Relaxed structures from a DFT study of these cases:
- interstitial N in Nb (Im-3m)
- a neutral Nb vacancy in Nb (Im-3m)
- N trapped at a vacancy in Nb (Im-3m)
- N migration by the interstitial mechanism in Nb (Im-3m)

They can include metastable forms, forms that only their symmetry keeps from distorting, and reference structures, such as a clean host or a free molecule. Many lattices were held, and may come from another functional. Learned potentials proposed many of the starting structures, and made any amorphous part.

A supercell (1 N and 108 Nb atoms), relaxed in r2SCAN:
109
Lattice="9.9616 -9.9616 0 0 9.9616 -9.9616 9.9616 0 9.9616" pbc="T T T"
Nb 7.902 1.657 -8.295
Nb 4.939 4.988 -8.302
Nb 1.686 8.316 -8.299
Nb 9.961 0.081 -6.718
Nb 9.962 -3.271 -6.631
Nb 6.549 3.36 -6.6
Nb 3.321 6.653 -6.646
Nb 8.292 -1.658 -4.981
Nb 11.635 -1.657 -4.982
Nb 4.94 1.662 -4.973
Nb 8.276 1.66 -4.989
Nb 11.648 1.661 -4.992
Nb 1.649 4.994 -4.972
Nb 4.966 4.983 -4.976
Nb 8.295 4.977 -4.977
Nb 4.999 8.3 -4.978
Nb 9.961 -0.008 -3.367
Nb 9.967 3.327 -3.363
Nb 9.963 -6.632 -3.27
Nb 6.645 -3.318 -3.322
Nb 9.963 -3.32 -3.319
Nb 13.28 -3.322 -3.318
Nb 3.315 0.009 -3.315
Nb 6.643 0.003 -3.326
Nb 13.283 0.006 -3.329
Nb 3.319 3.319 -3.312
Nb 6.647 3.313 -3.323
Nb 6.65 6.642 -3.32
Nb 8.29 -4.983 -1.656
Nb 11.632 -4.982 -1.657
Nb 4.996 -1.661 -1.664
Nb 8.314 -1.672 -1.666
Nb 11.611 -1.667 -1.671
Nb 14.928 -1.664 -1.661
Nb 5.022 1.661 -1.665
Nb 8.335 1.66 -1.69
Nb 11.596 1.659 -1.692
Nb 14.9 1.662 -1.665
Nb 5.005 4.983 -1.661
Nb 8.316 4.988 -1.665
Nb 11.615 4.988 -1.665
Nb 8.295 8.3 -1.654
Nb 1.686 1.662 -1.648
Nb 9.963 -3.368 -0.007
Nb 3.319 -3.311 0.005
Nb 6.642 -3.33 0.006
Nb 13.281 -3.327 0.003
Nb 16.609 -3.316 0.009
Nb 3.413 -0.037 -0.038
Nb 6.698 -0.013 -0.015
Nb 9.962 -0.009 -0.007
Nb 13.225 -0.016 -0.012
Nb 16.511 -0.038 -0.036
Nb 6.706 3.333 -0.01
Nb 9.963 3.328 -0.005
Nb 13.224 3.334 -0.011
Nb 3.418 3.36 -0.038
Nb 16.512 3.356 -0.033
Nb 9.968 6.686 -0.004
Nb 9.962 -9.883 0.08
Nb 9.962 -6.72 0.082
N 9.962 -8.3 1.662
Nb 12.022 -8.296 1.658
Nb 8.276 -4.994 1.661
Nb 11.648 -4.99 1.661
Nb 14.984 -4.974 1.661
Nb 5.024 -1.665 1.662
Nb 8.328 -1.693 1.66
Nb 11.589 -1.691 1.66
Nb 14.902 -1.665 1.661
Nb 18.238 -1.649 1.663
Nb 5.11 1.663 1.66
Nb 8.325 1.661 1.663
Nb 11.598 1.662 1.662
Nb 14.814 1.66 1.663
Nb 8.335 5.014 1.663
Nb 11.596 5.016 1.664
Nb 9.962 -6.718 3.245
Nb 9.957 -3.364 3.328
Nb 6.644 -3.328 3.317
Nb 13.277 -3.323 3.313
Nb 16.605 -3.312 3.319
Nb 6.7 -0.012 3.335
Nb 9.961 -0.006 3.329
Nb 13.217 -0.01 3.333
Nb 6.699 3.338 3.336
Nb 9.962 3.331 3.332
Nb 13.225 3.335 3.338
Nb 13.374 -6.601 3.36
Nb 3.413 -0.033 3.356
Nb 16.505 -0.038 3.361
Nb 14.985 -8.302 4.988
Nb 11.63 -4.977 4.977
Nb 14.958 -4.975 4.983
Nb 18.275 -4.973 4.994
Nb 8.309 -1.665 4.988
Nb 11.609 -1.666 4.988
Nb 14.919 -1.661 4.983
Nb 8.328 1.663 5.016
Nb 11.589 1.663 5.015
Nb 13.28 -6.645 6.634
Nb 9.963 -3.32 6.643
Nb 13.275 -3.32 6.642
Nb 16.606 -9.956 6.651
Nb 16.603 -6.646 6.653
Nb 9.957 -0.005 6.687
Nb 18.238 -8.3 8.317
Nb 14.926 -4.978 8.3
Nb 11.63 -1.655 8.3

A supercell (1 N and 107 Nb atoms), relaxed in r2SCAN:
108
Lattice="9.9616 -9.9616 0 0 9.9616 -9.9616 9.9616 0 9.9616" pbc="T T T"
Nb 8.346 1.639 -8.413
Nb 4.994 4.966 -8.29
Nb 1.639 8.217 -8.324
Nb 9.954 -0.034 -6.683
Nb 3.295 9.912 -6.666
Nb 6.644 3.324 -6.628
Nb 3.337 6.601 -6.625
Nb 6.635 6.644 -6.588
Nb 11.617 1.649 -5.06
Nb 8.314 -1.658 -4.979
Nb 11.633 -1.673 -4.998
Nb 4.981 1.643 -4.981
Nb 8.291 1.659 -5.024
Nb 1.672 4.966 -4.968
Nb 5.001 4.967 -4.961
Nb 8.318 5.012 -4.942
Nb 5.016 8.305 -4.947
Nb 9.966 0.027 -3.362
Nb 13.311 0.015 -3.355
Nb 9.975 3.324 -3.362
Nb 6.655 -3.298 -3.307
Nb 9.985 -3.275 -3.322
Nb 6.643 0.014 -3.319
Nb 0.014 3.345 -3.331
Nb 3.334 3.323 -3.318
Nb 6.637 3.342 -3.325
Nb 3.375 6.643 -3.327
Nb 6.738 6.717 -3.224
Nb 9.91 6.71 -3.207
Nb 6.727 9.911 -3.235
Nb 8.275 -4.88 -1.688
Nb 11.675 -4.896 -1.695
Nb 8.304 -1.593 -1.659
Nb 11.646 -1.607 -1.676
Nb 4.939 1.659 -1.671
Nb 8.297 1.668 -1.666
Nb 11.624 1.655 -1.687
Nb 14.996 1.661 -1.691
Nb 11.637 4.946 -1.68
Nb 4.983 -1.658 -1.648
Nb 14.922 -1.645 -1.648
Nb 1.55 1.639 -1.617
Nb 8.315 4.894 -1.647
Nb 5.021 5.011 -1.644
Nb 9.741 9.466 -0.221
Nb 6.756 6.71 -0.053
N 9.936 -8.395 -0.027
Nb 6.631 -6.617 0.014
Nb 13.255 -6.636 -0.021
Nb 9.951 -6.286 -0.012
Nb 6.641 -3.274 0.023
Nb 13.325 -3.3 0.006
Nb 9.971 -3.213 0.009
Nb 16.625 -0.053 -0.049
Nb 3.279 -0.034 -0.008
Nb 6.6 0.027 0.004
Nb 9.959 0.021 -0.003
Nb 13.329 0.03 -0.003
Nb 6.6 3.324 0.013
Nb 9.973 3.318 0.011
Nb 13.308 3.285 -0.015
Nb 9.94 6.529 -0.022
Nb 13.284 6.589 0.025
Nb 11.486 -8.36 1.524
Nb 14.929 -4.993 1.648
Nb 14.965 -1.674 1.642
Nb 8.267 -4.896 1.712
Nb 11.644 -4.919 1.682
Nb 4.964 -1.672 1.671
Nb 8.286 -1.607 1.684
Nb 11.63 -1.622 1.667
Nb 4.902 1.649 1.655
Nb 11.615 1.643 1.653
Nb 8.275 1.656 1.662
Nb 14.966 1.656 1.665
Nb 8.282 4.946 1.674
Nb 11.64 4.915 1.677
Nb 18.231 -1.731 1.753
Nb 13.251 -6.657 3.289
Nb 16.576 -6.657 3.319
Nb 9.941 -6.635 3.292
Nb 16.585 -3.354 3.315
Nb 13.281 -3.326 3.319
Nb 6.607 0.016 3.349
Nb 13.278 -0.015 3.316
Nb 16.579 -0.006 3.306
Nb 9.947 3.286 3.346
Nb 13.286 3.29 3.324
Nb 9.987 6.59 3.322
Nb 9.968 -3.3 3.362
Nb 9.959 0.03 3.367
Nb 14.922 -8.311 4.961
Nb 11.61 -4.993 4.966
Nb 14.938 -4.988 4.976
Nb 18.27 -4.976 4.992
Nb 11.604 -1.674 5.002
Nb 14.948 -1.663 4.986
Nb 8.314 -1.645 4.96
Nb 8.271 1.661 5.033
Nb 11.628 1.656 5.003
Nb 13.281 -6.658 6.614
Nb 16.587 -6.622 6.625
Nb 13.278 -3.354 6.623
Nb 13.268 -0.006 6.617
Nb 9.913 -0.053 6.663
Nb 14.955 -4.976 8.308
Nb 11.716 -1.731 8.269
Nb 18.321 -8.196 8.359

A supercell (1 N and 107 Nb atoms), relaxed in r2SCAN:
108
Lattice="9.9616 -9.9616 0 0 9.9616 -9.9616 9.9616 0 9.9616" pbc="T T T"
Nb 1.511 8.321 -8.451
Nb 8.349 1.613 -8.352
Nb 4.989 4.981 -8.304
Nb 6.672 0.037 -6.665
Nb 9.965 -0.016 -6.612
Nb 3.329 3.324 -6.633
Nb 6.647 3.341 -6.643
Nb 3.324 6.656 -6.638
Nb 8.29 -1.672 -5.028
Nb 11.639 -1.667 -5.027
Nb 4.982 1.694 -4.981
Nb 8.303 1.663 -5.011
Nb 11.631 1.671 -5.015
Nb 1.658 4.982 -4.973
Nb 4.985 5.013 -4.977
Nb 8.301 4.981 -4.989
Nb 4.985 8.346 -4.977
Nb 6.633 -3.3 -3.329
Nb 9.962 -3.327 -3.34
Nb 3.297 0.038 -3.29
Nb 6.638 0.004 -3.324
Nb 9.969 -0.048 -3.349
Nb 13.295 0.007 -3.328
Nb 3.319 3.342 -3.316
Nb 6.637 3.313 -3.325
Nb 9.96 3.261 -3.342
Nb 9.959 6.606 -3.301
Nb 3.329 6.658 -3.329
Nb 6.643 6.652 -3.318
Nb 8.289 -4.993 -1.673
Nb 11.631 -4.998 -1.673
Nb 4.934 -1.671 -1.672
Nb 8.302 -1.692 -1.66
Nb 11.632 -1.69 -1.661
Nb 14.995 -1.667 -1.677
Nb 8.295 1.577 -1.668
Nb 11.64 1.589 -1.679
Nb 4.952 1.663 -1.66
Nb 14.975 1.675 -1.669
Nb 8.255 4.877 -1.707
Nb 11.669 4.888 -1.712
Nb 4.973 4.982 -1.661
Nb 1.611 1.615 -1.615
Nb 8.452 8.323 -1.51
Nb 9.959 -6.608 -0.004
Nb 6.622 -3.327 0
Nb 9.959 -3.347 -0.004
Nb 13.301 -3.323 -0.001
Nb 9.967 -0.06 0.005
Nb 3.351 -0.016 0.002
Nb 6.614 -0.048 0.007
Nb 13.318 -0.034 -0.003
Nb 16.579 -0.013 -0.003
Nb 9.963 3.168 0
Nb 3.291 3.293 -0.002
Nb 6.621 3.261 -0.003
Nb 13.302 3.268 -0.002
Nb 9.958 6.158 -0.004
Nb 6.661 6.605 -0.003
Nb 13.262 6.607 0.003
N 9.965 8.303 0.002
Nb 18.415 -1.64 1.512
Nb 11.581 -8.354 1.618
Nb 14.931 -4.974 1.65
Nb 8.29 -4.999 1.669
Nb 11.623 -4.991 1.661
Nb 4.935 -1.667 1.677
Nb 8.301 -1.691 1.67
Nb 11.625 -1.685 1.663
Nb 14.991 -1.656 1.667
Nb 8.284 1.589 1.677
Nb 11.638 1.591 1.675
Nb 4.948 1.67 1.668
Nb 14.977 1.673 1.664
Nb 8.25 4.888 1.707
Nb 11.667 4.889 1.704
Nb 13.26 -9.928 3.297
Nb 9.961 -6.669 3.29
Nb 13.272 -6.606 3.309
Nb 16.588 -6.632 3.325
Nb 6.633 -3.304 3.329
Nb 9.961 -3.323 3.339
Nb 13.285 -3.292 3.322
Nb 16.592 -3.296 3.315
Nb 6.635 0.006 3.333
Nb 13.289 0.011 3.327
Nb 9.961 3.267 3.339
Nb 9.965 6.607 3.3
Nb 9.96 -0.034 3.355
Nb 14.937 -8.258 4.975
Nb 11.612 -4.973 4.968
Nb 18.26 -4.971 4.982
Nb 14.935 -4.935 4.973
Nb 8.285 -1.667 5.033
Nb 11.629 -1.656 5.029
Nb 14.943 -1.609 4.982
Nb 8.293 1.674 5.012
Nb 11.627 1.674 5.014
Nb 13.288 -6.632 6.625
Nb 16.6 -6.611 6.638
Nb 13.277 -3.296 6.63
Nb 9.959 -0.013 6.617
Nb 16.627 -9.919 6.665
Nb 19.915 -6.66 6.663
Nb 18.304 -8.341 8.341
Nb 14.944 -4.971 8.298
Nb 11.474 -1.639 8.452
Nb 16.626 -6.661 9.953
